Relaxed point defects in C5H13O4N3S (P-1)

Each is one defect in a periodic cell, named by the atoms that it adds and removes. Nearby atoms may have rearranged, and its site needn't be the most stable one. Unless it was free, the lattice is the bulk crystal's, which may come from another functional.

Sb in place of one S atom (C60H156N36O48S11Sb, charge -1), relaxed in r2SCAN+rVV10:
312
Lattice="-3.9937 -8.4602 -11.2037 8.4083 -12.5138 -0.2576 -3.1693 -10.1987 11.0474" pbc="T T T"
H 3.253 -18.551 -10.227
H 1.035 -16.529 -10.095
H -0.988 -12.306 -10.109
H -3.19 -10.258 -10.001
C 3.289 -18.51 -9.136
H 0.055 -17.142 -8.972
C -0.947 -12.261 -9.017
H -4.159 -10.867 -8.876
H 2.359 -18.087 -8.755
H 4.152 -17.926 -8.806
H -0.088 -11.667 -8.696
S 3.444 -20.214 -8.606
H -1.879 -11.841 -8.636
S -0.774 -13.96 -8.478
H 2.758 -15.773 -8.361
H -1.427 -9.524 -8.236
C 0.155 -19.632 -7.518
C 2.525 -13.411 -7.463
O -0.185 -17.28 -7.399
C -4.058 -13.39 -7.386
N 2.846 -15.758 -7.343
O -4.398 -11.038 -7.264
C -1.671 -7.168 -7.339
N -1.336 -9.511 -7.217
C 3.519 -20.021 -6.875
C 0.027 -18.417 -6.857
H 3.015 -16.63 -6.852
C 0.359 -20.799 -6.775
C 2.394 -12.196 -6.802
H 3.838 -22.093 -6.729
C 2.739 -14.577 -6.721
C -0.69 -13.761 -6.748
C -4.187 -12.174 -6.723
H -1.183 -10.386 -6.727
C -1.815 -5.953 -6.679
H -0.357 -15.829 -6.601
C -3.852 -14.558 -6.643
C -1.455 -8.331 -6.595
N 3.39 -18.853 -6.285
N 3.728 -21.186 -6.214
N -0.823 -12.593 -6.16
N -0.468 -14.922 -6.086
N 0.136 -18.458 -5.478
N 0.46 -20.792 -5.405
N 2.844 -14.57 -5.352
N 2.508 -12.237 -5.423
N -3.749 -14.552 -5.273
N -4.082 -12.22 -5.341
N -1.702 -5.99 -5.299
N -1.357 -8.322 -5.224
H 0.031 -17.552 -4.962
H 0.798 -22.962 -4.853
C 3.489 -18.847 -4.915
H 2.404 -11.33 -4.909
C 3.836 -21.227 -4.834
C 0.337 -19.623 -4.816
H 3.239 -16.791 -4.785
C 2.722 -13.402 -4.762
C -0.721 -12.585 -4.79
H -4.187 -11.315 -4.827
H -1.816 -5.077 -4.787
H -3.348 -16.78 -4.704
C -0.348 -14.962 -4.707
C -3.876 -13.386 -4.682
H -0.997 -10.53 -4.659
C -1.487 -7.152 -4.638
N 0.962 -23.836 -4.365
O 4.06 -22.361 -4.291
N 3.368 -17.668 -4.292
O 6.387 -16.159 -4.258
C 3.699 -20.013 -4.172
N -3.093 -17.636 -4.224
O -0.101 -16.09 -4.165
N -0.844 -11.405 -4.168
O 2.218 -9.867 -4.118
C -0.499 -13.748 -4.046
H 1.052 -23.82 -3.348
H 3.478 -17.649 -3.276
H -3.123 -17.64 -3.205
H -0.75 -11.389 -3.151
H 1.377 -26.127 -3.147
H 3.786 -19.975 -3.094
S 0.414 -19.426 -3.086
H 6.148 -13.77 -3.052
H -2.793 -19.953 -3.022
H -0.406 -13.707 -2.969
S -3.799 -13.201 -2.95
S 2.803 -13.21 -3.032
H -0.307 -21.708 -2.879
H 1.486 -21.558 -2.928
H 3.916 -15.322 -2.891
H 1.954 -7.472 -2.925
S -1.407 -6.954 -2.907
H -4.486 -15.5 -2.758
H 2.126 -15.507 -2.827
H -2.697 -15.321 -2.806
H -0.305 -9.074 -2.759
H 3.816 -22.509 -2.71
H 6.239 -16.288 -2.67
H -2.095 -9.248 -2.697
C 0.558 -21.128 -2.55
H -0.37 -16.271 -2.582
C 2.983 -14.912 -2.504
H 1.994 -10.05 -2.544
C -3.631 -14.906 -2.426
C -1.236 -8.655 -2.374
O 1.246 -28.653 -1.723
O 3.653 -22.578 -1.724
O 6.087 -16.375 -1.68
H 2.818 -23.106 -1.597
O -2.897 -22.64 -1.639
H 5.257 -16.902 -1.561
O -0.526 -16.344 -1.596
O 1.839 -10.153 -1.558
O 1.419 -23.976 -1.464
H 0.594 -21.086 -1.459
H -1.358 -16.877 -1.454
O 3.822 -17.796 -1.413
H 3.025 -14.873 -1.412
H 1.005 -10.68 -1.437
H -3.597 -14.87 -1.335
O -0.405 -11.544 -1.288
O 6.216 -11.517 -1.312
H -1.196 -8.614 -1.282
O -2.736 -17.736 -1.245
O 2.057 -5.456 -1.175
H 1.554 -24.902 -1.133
H 3.946 -18.726 -1.101
H 6.382 -12.457 -1.064
H 1.379 -27.249 -0.957
H 0.594 -23.666 -1.007
H -2.668 -18.692 -1.01
H 2.994 -17.484 -0.966
H -0.281 -12.476 -0.98
H -2.855 -21.127 -0.894
H 3.77 -21.114 -0.946
H -3.594 -17.436 -0.85
H 6.151 -14.889 -0.898
H 5.367 -11.268 -0.869
H -1.606 -23.146 -0.768
H -0.416 -14.874 -0.839
H -1.227 -11.22 -0.835
H 2.135 -6.385 -0.847
H 1.232 -5.097 -0.772
H 0.783 -16.918 -0.729
H 3.143 -10.716 -0.661
H 1.945 -8.733 -0.734
H -5.798 -16.848 -0.617
H -3.428 -10.634 -0.603
H -1.018 -4.479 -0.529
O 1.529 -26.425 -0.408
O -2.713 -20.299 -0.363
O 3.911 -20.29 -0.406
O 6.244 -14.081 -0.326
O -0.277 -14.042 -0.308
O -0.831 -23.326 -0.164
O 2.073 -7.923 -0.169
O 1.557 -17.114 -0.134
O 3.904 -10.912 -0.053
O -5.041 -17.032 -0.005
O -2.648 -10.825 -0.017
O -0.281 -4.697 0.1
H 2.306 -26.633 0.177
H -1.942 -20.487 0.231
H 4.678 -20.495 0.199
H 7.046 -14.262 0.231
H 0.489 -14.238 0.297
H 0.096 -26.109 0.397
H -0.703 -22.496 0.368
H 2.473 -19.925 0.415
H 1.694 -16.287 0.405
H 2.865 -8.105 0.405
H -0.878 -24.884 0.526
H -4.148 -19.886 0.475
H -4.912 -16.196 0.519
H -1.731 -13.657 0.496
H 4.85 -13.718 0.482
H 4.058 -10.083 0.473
H -2.527 -10.009 0.545
H 1.523 -18.679 0.553
H -5.074 -18.632 0.649
H 3.888 -12.476 0.63
H -2.677 -12.403 0.64
H 0.638 -7.504 0.636
H -0.118 -3.852 0.596
O -0.754 -25.82 0.825
H -0.298 -6.238 0.76
H 2.457 -22.515 0.866
O 1.64 -19.613 0.856
H 4.85 -16.315 0.915
O 4.016 -13.408 0.934
O -2.569 -13.344 0.921
H 0.227 -20.492 1.004
O -4.94 -19.556 0.972
H -1.767 -16.259 0.99
O -0.602 -21.025 1.131
H 2.624 -14.288 1.056
H -3.962 -14.202 1.139
H 0.608 -10.063 1.057
O -0.19 -7.174 1.068
O 1.793 -14.826 1.173
O 4.209 -8.617 1.242
H -1.614 -8.041 1.207
O -4.796 -14.726 1.276
O -2.45 -8.562 1.331
O -0.017 -2.341 1.343
C 2.493 -22.483 1.957
C 4.882 -16.271 2.006
H -0.761 -21.1 2.117
C -1.723 -16.218 2.081
C 0.654 -10.031 2.149
H 1.628 -14.907 2.16
H 1.573 -22.04 2.339
H 3.368 -21.919 2.292
H 5.741 -15.679 2.331
H -4.949 -14.818 2.262
H -2.61 -8.638 2.332
H 3.95 -15.848 2.384
H -0.864 -15.627 2.408
S 2.613 -24.19 2.481
H -0.732 -23.649 2.507
S 5.045 -17.969 2.55
H 1.672 -17.457 2.549
H -2.651 -15.797 2.47
H -0.283 -9.634 2.543
H 1.503 -9.425 2.471
S -1.555 -17.921 2.611
H -4.928 -17.407 2.631
H 4.058 -11.211 2.608
H 2 -19.778 2.739
S 0.853 -11.731 2.67
H -2.57 -11.151 2.661
H -0.154 -4.966 2.74
H -2.226 -13.468 2.84
H 4.363 -13.535 2.787
H 0.145 -7.301 2.924
C 1.754 -17.416 3.627
O -0.999 -21.261 3.702
O 1.399 -15.068 3.735
C -2.477 -11.109 3.738
N 2.082 -19.762 3.756
O -5.221 -15.023 3.825
N 4.463 -13.519 3.805
N -2.149 -13.455 3.854
O -2.832 -8.751 3.863
N 0.257 -7.278 3.94
C 2.73 -23.994 4.214
H 2.254 -20.634 4.247
C 5.115 -17.761 4.28
C -1.476 -17.726 4.342
C 1.615 -16.199 4.284
H 4.61 -14.397 4.293
H -1.985 -14.325 4.346
H 3.053 -26.06 4.355
H 5.433 -19.836 4.441
C 1.966 -18.579 4.374
C 0.925 -11.538 4.403
C -2.608 -9.9 4.41
H 0.386 -8.154 4.436
H -1.161 -19.797 4.493
H 1.203 -13.608 4.549
C -2.26 -12.274 4.497
N 2.601 -22.829 4.81
N 2.941 -25.16 4.872
N -1.606 -16.558 4.928
N 4.982 -16.585 4.855
N -1.266 -18.89 5.005
N 5.327 -18.918 4.951
N 0.834 -10.366 4.991
N 1.115 -12.705 5.064
N 2.063 -18.567 5.743
N 1.716 -16.235 5.665
N -2.158 -12.282 5.85
N -2.495 -9.951 5.772
C 2.7 -22.834 6.179
C 5.077 -16.562 6.226
H 1.603 -15.325 6.179
C 3.024 -25.214 6.251
H 2.491 -20.774 6.323
C 5.432 -18.942 6.335
C 1.929 -17.397 6.328
C -1.507 -16.545 6.299
H -2.597 -9.059 6.284
C -1.164 -18.928 6.386
H -1.788 -14.481 6.445
C 1.234 -12.748 6.443
C 0.947 -10.364 6.358
C -2.284 -11.108 6.491
N 2.603 -21.654 6.812
C 2.884 -24.005 6.919
O 5.655 -20.06 6.896
N -1.623 -15.368 6.919
C -1.297 -17.714 7.045
C 5.29 -17.716 6.979
O 1.444 -13.889 6.985
C 1.131 -11.532 7.104
H 2.744 -21.638 7.824
H -1.529 -15.352 7.934
S 1.999 -17.203 8.059
H 3.105 -19.32 8.207
H 1.316 -19.499 8.257
H -1.032 -13.268 8.394
H 5.425 -20.169 8.496
C 2.171 -18.906 8.587
H 1.228 -14.071 8.577
Sb -2.209 -10.833 8.59
H -2.781 -13.522 8.669
C -1.904 -12.94 8.959
H 4.449 -20.78 9.601
H 2.209 -18.868 9.678
H 0.27 -14.718 9.691
H -1.712 -13.068 10.025

Sb in place of one S atom (C60H156N36O48S11Sb, atomic moments summing to 0.5 μB), relaxed in r2SCAN+rVV10:
312
Lattice="-3.9937 -8.4602 -11.2037 8.4083 -12.5138 -0.2576 -3.1693 -10.1987 11.0474" pbc="T T T"
H 3.241 -18.557 -10.245
H 1.03 -16.54 -10.102
H -0.953 -12.305 -10.116
H -3.178 -10.278 -10.006
C 3.282 -18.521 -9.154
H 0.045 -17.155 -8.985
C -0.924 -12.267 -9.025
H -4.16 -10.893 -8.893
H 2.352 -18.101 -8.769
H 4.143 -17.935 -8.825
H -0.066 -11.679 -8.689
S 3.442 -20.225 -8.63
H -1.858 -11.845 -8.649
S -0.766 -13.97 -8.494
H 2.771 -15.808 -8.376
H -1.445 -9.52 -8.252
C 0.149 -19.654 -7.532
C 2.54 -13.449 -7.483
O -0.201 -17.304 -7.412
N 2.867 -15.794 -7.359
C -4.06 -13.403 -7.417
O -4.405 -11.051 -7.304
C -1.67 -7.157 -7.346
N -1.356 -9.506 -7.234
C 3.518 -20.035 -6.898
C 0.017 -18.439 -6.87
H 3.022 -16.669 -6.869
H 3.835 -22.105 -6.758
C 0.358 -20.821 -6.79
C -0.69 -13.775 -6.763
C -4.191 -12.185 -6.759
C 2.402 -12.234 -6.823
C -3.852 -14.567 -6.669
C 2.751 -14.614 -6.737
H -1.203 -10.382 -6.745
C -1.798 -5.945 -6.678
H -0.372 -15.846 -6.615
C -1.464 -8.327 -6.608
N 3.392 -18.867 -6.307
N 3.726 -21.201 -6.24
N -0.818 -12.607 -6.175
N -0.481 -14.94 -6.101
N 0.126 -18.482 -5.491
N 0.457 -20.816 -5.42
N 2.85 -14.606 -5.367
N 2.506 -12.274 -5.443
N -4.085 -12.224 -5.378
N -3.751 -14.557 -5.299
N -1.689 -5.994 -5.298
N -1.362 -8.328 -5.238
H 0.019 -17.576 -4.976
H 0.836 -23.022 -4.86
C 3.835 -21.245 -4.86
C 3.492 -18.864 -4.937
H 2.398 -11.366 -4.93
H -4.19 -11.317 -4.865
C 0.333 -19.647 -4.83
H 3.223 -16.809 -4.801
C 2.718 -13.437 -4.78
C -0.718 -12.601 -4.805
H -1.793 -5.091 -4.779
H -3.334 -16.751 -4.719
C -0.374 -14.981 -4.721
C -3.877 -13.387 -4.714
H -0.984 -10.545 -4.675
C -1.483 -7.163 -4.643
N 0.987 -23.898 -4.37
O 4.053 -22.38 -4.319
N 3.38 -17.684 -4.313
C 3.701 -20.031 -4.196
N -3.184 -17.625 -4.223
O -0.156 -16.116 -4.178
O 6.444 -16.142 -4.222
N -0.83 -11.42 -4.183
C -0.51 -13.766 -4.06
O 2.233 -9.914 -4.137
H 1.075 -23.884 -3.353
H 3.469 -17.669 -3.295
H 1.383 -26.208 -3.176
H -3.088 -17.602 -3.207
H -0.738 -11.404 -3.166
H 3.789 -19.995 -3.118
S 0.412 -19.454 -3.1
H 1.499 -21.579 -2.953
H -2.783 -19.934 -3.014
H 6.129 -13.758 -3.017
H -0.423 -13.727 -2.982
S -3.804 -13.187 -2.983
S 2.79 -13.242 -3.049
H -0.292 -21.742 -2.893
H 3.891 -15.363 -2.897
H 1.966 -7.522 -2.945
S -1.402 -6.976 -2.912
H -4.489 -15.482 -2.78
H 2.1 -15.535 -2.842
H -2.699 -15.303 -2.824
H -0.305 -9.099 -2.778
H 3.809 -22.535 -2.742
H -2.095 -9.269 -2.717
C 0.571 -21.156 -2.568
H -0.383 -16.28 -2.597
H 6.213 -16.315 -2.636
H 2.007 -10.084 -2.555
C 2.959 -14.943 -2.516
C -3.634 -14.887 -2.448
C -1.235 -8.681 -2.39
O 1.239 -28.708 -1.772
O 3.647 -22.607 -1.755
O 6.049 -16.4 -1.651
H 2.813 -23.134 -1.627
O -2.935 -22.617 -1.624
O -0.538 -16.359 -1.608
O 1.851 -10.174 -1.568
O 1.412 -24.007 -1.481
H 0.612 -21.116 -1.477
H -1.369 -16.887 -1.477
H 5.215 -16.929 -1.538
O 3.803 -17.81 -1.424
H 2.997 -14.902 -1.424
H -3.603 -14.845 -1.356
H 1.015 -10.698 -1.444
O -2.786 -17.761 -1.318
O -0.394 -11.563 -1.299
O 6.208 -11.553 -1.33
H -1.193 -8.647 -1.299
H 1.548 -24.932 -1.154
O 2.032 -5.45 -1.217
H 3.918 -18.747 -1.126
H 1.384 -27.281 -0.986
H 0.586 -23.696 -1.028
H 3.747 -21.138 -0.988
H -2.676 -18.699 -1.024
H 2.977 -17.496 -0.972
H -0.271 -12.496 -0.994
H 6.339 -12.489 -1.039
H -2.846 -21.121 -0.878
H -3.613 -17.439 -0.876
H 6.162 -14.918 -0.903
H 5.366 -11.261 -0.891
H -1.229 -11.25 -0.863
H 2.139 -6.381 -0.899
H -1.617 -23.157 -0.768
H -0.421 -14.892 -0.844
H 1.963 -8.736 -0.769
H 1.203 -5.12 -0.792
H 0.775 -16.929 -0.728
H 3.158 -10.726 -0.678
H -5.823 -16.825 -0.636
H -3.445 -10.675 -0.645
H -1.041 -4.504 -0.526
O 1.533 -26.465 -0.434
O -2.698 -20.284 -0.36
O 3.888 -20.313 -0.449
O 6.309 -14.086 -0.376
O -0.284 -14.062 -0.311
O -0.836 -23.341 -0.178
O 2.095 -7.918 -0.216
O 1.547 -17.122 -0.131
O -2.667 -10.869 -0.055
O 3.927 -10.915 -0.076
O -5.054 -17.033 -0.045
H 4.68 -20.504 0.123
O -0.275 -4.709 0.072
H 2.305 -26.674 0.156
H -1.923 -20.473 0.234
H 7.087 -14.287 0.211
H 0.485 -14.253 0.291
H 0.09 -26.133 0.375
H -0.7 -22.509 0.352
H 2.467 -19.941 0.401
H 1.685 -16.294 0.404
H 2.878 -8.102 0.37
H -0.876 -24.903 0.511
H -4.125 -19.877 0.471
H -4.909 -16.21 0.501
H -1.729 -13.687 0.478
H 4.873 -13.723 0.457
H 4.07 -10.087 0.459
H -2.521 -10.036 0.473
H 1.521 -18.692 0.553
H -5.072 -18.625 0.627
H 3.914 -12.483 0.601
H -2.684 -12.437 0.609
H 0.671 -7.512 0.598
H -0.116 -3.872 0.582
H -0.273 -6.254 0.736
O -0.752 -25.838 0.81
H 2.443 -22.545 0.881
O -4.949 -19.56 0.922
O 1.642 -19.627 0.854
H 4.842 -16.317 0.899
O -2.566 -13.373 0.909
O 4.04 -13.417 0.902
H 0.23 -20.505 0.988
H -1.749 -16.302 0.971
H 2.629 -14.295 1.044
H 0.645 -10.081 1.049
O -0.156 -7.19 1.04
O -0.601 -21.037 1.109
H -3.962 -14.238 1.124
H -1.566 -8.045 1.113
O 1.796 -14.821 1.171
O -2.407 -8.567 1.218
O 4.203 -8.626 1.231
O -4.795 -14.759 1.27
O -0.005 -2.364 1.324
C 2.484 -22.498 1.972
C 4.881 -16.28 1.99
H -0.757 -21.124 2.096
C -1.71 -16.264 2.062
C 0.679 -10.035 2.14
H 1.634 -14.893 2.159
H -2.587 -8.637 2.205
H 3.34 -21.898 2.291
H 5.743 -15.695 2.318
H -4.943 -14.834 2.26
H 1.55 -22.083 2.354
H 3.952 -15.858 2.375
H -2.64 -15.842 2.447
H -0.849 -15.677 2.39
S 2.667 -24.195 2.514
H -0.714 -23.688 2.487
S 5.039 -17.983 2.518
H 1.664 -17.439 2.544
H -0.253 -9.611 2.515
H 1.538 -9.444 2.466
S -1.549 -17.967 2.591
H -4.928 -17.389 2.624
H -2.543 -11.18 2.565
H 4.056 -11.231 2.594
H 1.983 -19.767 2.727
S 0.839 -11.734 2.682
H -0.153 -4.985 2.709
H 4.376 -13.556 2.773
H -2.211 -13.516 2.763
H 0.163 -7.312 2.899
C 1.749 -17.4 3.622
C -2.456 -11.135 3.642
O -0.987 -21.299 3.678
N 2.069 -19.748 3.745
O 1.398 -15.05 3.742
O -5.182 -15.004 3.834
N -2.119 -13.484 3.78
N 4.465 -13.54 3.79
O -2.845 -8.783 3.764
N 0.253 -7.29 3.917
C 2.745 -23.997 4.243
H 2.228 -20.62 4.239
C 5.115 -17.791 4.248
C -1.471 -17.774 4.322
C 1.615 -16.185 4.284
H 4.619 -14.416 4.28
H -1.962 -14.347 4.29
C -2.606 -9.919 4.301
H 3.071 -26.066 4.388
H 5.416 -19.858 4.382
C 1.957 -18.567 4.366
C -2.237 -12.299 4.392
C 0.913 -11.534 4.411
H 0.41 -8.161 4.413
H -1.156 -19.845 4.471
H 1.217 -13.604 4.561
N 2.61 -22.829 4.833
N 4.993 -16.623 4.839
N 2.964 -25.16 4.904
N 5.317 -18.958 4.909
N -1.597 -16.605 4.909
N -1.264 -18.939 4.985
N 0.798 -10.361 4.996
N 1.111 -12.698 5.076
N 2.055 -18.561 5.737
N 1.721 -16.228 5.664
N -2.492 -9.967 5.677
N -2.135 -12.285 5.762
C 2.703 -22.824 6.202
C 5.091 -16.618 6.209
H 1.609 -15.325 6.182
H -2.604 -9.068 6.195
C 3.062 -25.206 6.284
H 2.416 -20.772 6.327
C 5.422 -19.002 6.29
C 1.928 -17.393 6.325
C -1.497 -16.599 6.278
C -1.155 -18.979 6.365
H -1.771 -14.545 6.41
C -2.27 -11.118 6.357
C 0.905 -10.351 6.364
C 1.22 -12.737 6.456
N 2.571 -21.645 6.823
O 5.629 -20.137 6.837
C 2.922 -23.989 6.949
C 5.294 -17.785 6.95
N -1.609 -15.419 6.9
C -1.288 -17.764 7.025
O 1.432 -13.87 7.002
C 1.098 -11.517 7.114
H 2.667 -21.623 7.84
H -1.52 -15.404 7.916
S 2.003 -17.197 8.056
H 3.084 -19.325 8.204
H 1.292 -19.484 8.264
H -1.098 -13.281 8.331
H 5.397 -20.212 8.443
H -2.867 -13.477 8.523
Sb -2.192 -10.849 8.509
C 2.157 -18.9 8.589
H 1.209 -14.058 8.595
C -1.981 -12.941 8.873
H 4.421 -20.804 9.57
H 2.199 -18.86 9.68
H 0.241 -14.713 9.697
H -1.84 -13.092 9.943

B in place of one C atom (BC29H78N18O24S6, charge -1), relaxed in r2SCAN+rVV10:
156
Lattice="-8.9795 -6.1824 0.0246 -0.7816 -3.9791 11.0995 -10.796 6.2942 0.2055" pbc="T T T"
O -6.824 -4.644 0.119
O -4.501 1.601 0.241
O -11.086 1.645 0.259
H -7.985 -1.771 0.516
H -6.701 -3.811 0.648
H -14.507 -1.708 0.615
H -13.312 -3.73 0.749
H -3.589 -1.197 0.729
H -12.144 4.51 0.735
H -10.198 -1.183 0.816
H -10.939 2.473 0.786
H -16.707 -1.16 0.858
H -4.532 0.063 0.859
H -17.647 0.096 1.009
H -11.098 0.084 0.997
O -4.434 -0.885 1.141
H -10.279 -3.762 1.25
H -5.817 -1.774 1.284
O -17.533 -0.84 1.312
H -7.621 2.456 1.282
O -6.637 -2.326 1.403
H -12.396 -1.725 1.37
O -10.947 -0.824 1.354
H -14.333 2.541 1.384
H -9.962 4.474 1.438
O -13.232 -2.234 1.53
O -10.791 3.942 1.572
C -10.197 -3.725 2.34
H -6.806 -2.406 2.386
C -7.65 2.485 2.373
H -13.378 -2.277 2.52
C -14.327 2.583 2.476
H -4.477 -3.302 2.626
H -9.333 -3.125 2.636
H -10.94 3.86 2.56
H -8.587 2.934 2.703
H -6.744 -4.963 2.788
H -11.118 -3.32 2.759
H -15.771 -3.14 2.78
H -13.487 3.186 2.826
S -9.99 -5.425 2.866
S -7.572 0.777 2.899
H -4.404 1.386 2.856
H -4.112 -0.964 3.021
S -14.148 0.887 3.019
H -10.907 1.316 2.953
H -10.608 -1.003 3.138
H -17.169 -0.986 3.181
C -6.658 -4.921 3.866
C -13.292 -4.773 3.959
O -7.067 -2.582 3.974
N -4.026 -0.947 4.038
C -10.833 1.356 4.031
O -13.611 -2.418 4.111
O -11.17 3.706 4.138
N -17.079 -0.966 4.198
N -10.51 -0.99 4.158
C -6.823 -3.708 4.524
H -3.867 -1.818 4.532
C -9.9 -5.236 4.599
C -13.406 -3.568 4.644
C -7.498 0.964 4.632
H -9.547 -7.303 4.741
H -10.386 -1.868 4.652
H -16.916 -1.838 4.692
C -4.116 0.236 4.674
C -10.965 2.572 4.69
H -7.236 -1.114 4.767
C -17.221 0.214 4.817
C -10.634 0.189 4.778
C -14.087 1.097 4.751
H -13.756 -0.976 4.916
N -10.038 -4.073 5.193
N -7.602 2.129 5.229
N -9.665 -6.399 5.254
N -7.33 -0.21 5.285
N -14.233 2.269 5.325
N -13.866 -0.06 5.421
N -6.718 -3.743 5.904
N -6.324 -6.068 5.981
N -13.295 -3.632 6.013
N -12.99 -5.968 6.057
N -10.547 0.2 6.148
N -10.87 2.535 6.071
H -6.861 -2.835 6.417
C -3.343 -3.998 6.495
H -13.383 -2.742 6.54
C -9.546 -6.446 6.635
C -6.483 -4.901 6.567
C -16.477 -4.061 6.625
C -9.94 -4.075 6.565
H -3.643 -1.931 6.63
H -10.969 3.451 6.579
C -13.1 -4.807 6.691
H -10.233 -2.024 6.707
C -7.246 -0.27 6.667
C -10.67 1.37 6.734
H -16.687 -2.001 6.762
C -13.764 -0.087 6.804
N -3.478 -2.819 7.102
O -9.281 -7.573 7.171
N -10.072 -2.899 7.192
O -7.115 -1.419 7.199
C -9.711 -5.239 7.301
N -16.56 -2.879 7.253
C -7.326 0.947 7.336
O -13.536 -1.216 7.352
C -13.915 1.134 7.451
H -3.386 -2.772 8.116
H -9.991 -2.889 8.21
S -6.413 -4.706 8.298
H -16.453 -2.865 8.269
H -16.199 -5.208 8.436
H -9.664 -5.212 8.381
S -13.031 -4.631 8.397
H -7.081 -7.007 8.471
H -13.835 1.185 8.529
S -10.594 1.556 8.464
H -11.77 -6.85 8.573
H -11.301 -0.733 8.639
H -9.508 -0.575 8.616
H -16.086 -0.52 8.675
H -9.544 -7.765 8.788
C -6.238 -6.409 8.826
H -7.193 -1.548 8.822
H -4.776 -0.898 8.836
H -13.773 -1.435 8.918
C -10.443 -0.152 8.985
B -12.77 -6.409 9.087
O -9.658 -7.899 9.77
O -7.357 -1.624 9.806
H -10.533 -8.36 9.891
H -6.232 -6.373 9.918
H -8.185 -2.156 9.926
O -13.948 -1.527 9.903
H -14.752 -2.101 10.008
O -2.947 -3.059 10.06
O -16.142 -3.009 10.141
O -9.609 -3.043 10.084
H -10.424 -0.122 10.077
H -12.61 -6.211 10.275
H -9.512 -3.988 10.363
H -2.885 -3.984 10.391
H -16.014 -3.947 10.432
H -3.771 -2.68 10.449
H -9.687 -6.386 10.499
H -10.44 -2.732 10.525
H -8.386 -8.44 10.619
H -16.97 -2.705 10.593
H -7.215 -0.144 10.558
H -5.999 -2.168 10.689
H -13.844 -0.095 10.701
H -12.636 -2.141 10.756
O -9.547 -5.558 11.035
O -16.081 -5.507 11.135
O -13.71 0.721 11.257
